Relaxed structures from a DFT study of a free-standing (100) film of 6 cation layers cut from antipolar orthorhombic (Pbca) HfO2; indexed on a 10.0 × 5.2 × 5.0 Å cell, with 2 × (O added as a peroxide) on each face per 26 Å² cell

They can include metastable forms, forms that only their symmetry keeps from distorting, and reference structures, such as a clean host or a free molecule. Many lattices were held, and may come from another functional. Learned potentials proposed many of the starting structures, and made any amorphous part.

A film (12 Hf and 28 O atoms), relaxed in r2SCAN+rVV10:
40
Lattice="5.0416 0 0 0 5.2154 0 0 0 29.4" pbc="T T F"
O 1.955 0.807 6.982
O 2.845 1.898 7.028
O 0.466 3.422 7.415
O 4.438 4.477 7.516
Hf 3.835 2.696 8.509
Hf 1.193 5.077 8.529
O 0.035 1.344 9.446
O 2.54 1.176 9.556
O 2.512 3.845 9.654
O 0.004 3.875 10.066
Hf 3.812 0.143 10.849
Hf 1.313 2.427 10.869
O 0.608 0.687 11.819
O 3.174 1.965 11.804
O 3.101 4.536 12.543
O 0.652 3.258 12.637
Hf 3.802 2.784 13.541
Hf 1.263 5.037 13.553
O 5.007 1.25 14.488
O 2.501 1.367 14.46
O 2.528 3.858 14.912
O 5.035 3.975 14.94
Hf 1.231 2.429 15.847
Hf 3.734 0.176 15.859
O 1.843 0.651 16.763
O 4.435 1.929 16.856
O 1.886 3.295 17.581
O 4.362 4.573 17.595
Hf 1.181 5.035 18.531
Hf 3.723 2.75 18.55
O 2.489 1.268 19.334
O 5.022 1.237 19.746
O 4.995 3.784 19.844
O 2.457 3.951 19.954
Hf 3.7 0.089 20.891
Hf 1.3 2.47 20.87
O 3.095 1.868 21.885
O 2.025 0.812 21.984
O 0.535 3.412 22.418
O 4.685 4.502 22.372

A film (12 Hf and 28 O atoms), relaxed in r2SCAN+rVV10:
40
Lattice="5.0416 0 0 0 5.2154 0 0 0 29" pbc="T T F"
O 2.005 0.764 7.024
O 2.891 1.858 7.073
O 0.501 3.399 7.473
O 4.472 4.455 7.549
Hf 3.853 2.688 8.553
Hf 1.212 5.069 8.577
O 0.05 1.335 9.49
O 2.554 1.172 9.605
O 2.53 3.838 9.7
O 0.018 3.868 10.112
Hf 3.827 0.136 10.896
Hf 1.327 2.422 10.916
O 0.622 0.681 11.861
O 3.184 1.955 11.859
O 3.114 4.527 12.588
O 0.662 3.252 12.682
Hf 3.813 2.779 13.595
Hf 1.278 5.033 13.594
O 5.023 1.242 14.533
O 2.508 1.362 14.523
O 2.54 3.866 14.961
O 0.011 3.974 14.981
Hf 3.757 0.178 15.91
Hf 1.24 2.441 15.898
O 1.928 0.701 16.895
O 4.452 1.925 16.894
O 1.876 3.292 17.612
O 4.392 4.551 17.626
Hf 3.686 2.753 18.583
Hf 1.165 5.084 18.584
O 5.013 1.176 19.682
O 2.492 1.446 19.68
O 4.955 3.724 19.886
O 2.434 4.111 19.885
Hf 3.774 0.06 21.004
Hf 1.253 2.561 21.004
O 1.746 0.604 21.975
O 4.267 2.017 21.976
O 3.217 3.068 21.967
O 0.697 4.769 21.967
